Relaxed crystal structures

InGa2Te3 (C2/m), relaxed in r2SCAN+rVV10:
{"group": "C2/m", "cell": {"a": 17.977, "b": 4.156, "c": 10.836, "beta": 106.15}, "sites": [["In", "4i", 0.1399, 0, 0.4213], ["Ga", "4i", 0.2425, 0, 0.2928], ["Ga", "4i", 0.4389, 0, 0.9159], ["Te", "4i", 0.1504, 0, 0.0534], ["Te", "4i", 0.161, 0, 0.6901], ["Te", "4i", 0.4663, 0, 0.6845]]}

Ag2ZrTe3 (C2/m), relaxed in r2SCAN+rVV10:
{"group": "C2/m", "cell": {"a": 21.032, "b": 4.227, "c": 7.541, "beta": 93.07}, "sites": [["Ag", "4i", 0.0401, 0, 0.1583], ["Ag", "4i", 0.2921, 0, 0.5503], ["Zr", "4i", 0.3536, 0, 0.9366], ["Te", "4i", 0.0961, 0, 0.8312], ["Te", "4i", 0.2428, 0, 0.1981], ["Te", "4i", 0.4218, 0, 0.6272]]}

Tl2HfTe3 (P21/m), relaxed in r2SCAN+rVV10:
{"group": "P2_1/m", "cell": {"a": 8.463, "b": 4.17, "c": 11.306, "beta": 96.06}, "sites": [["Tl", "2e", 0.0679, 0.25, 0.1525], ["Tl", "2e", 0.7482, 0.25, 0.5009], ["Hf", "2e", 0.4079, 0.25, 0.8309], ["Te", "2e", 0.1183, 0.25, 0.6882], ["Te", "2e", 0.4419, 0.25, 0.2955], ["Te", "2e", 0.695, 0.25, 0.0123]]}
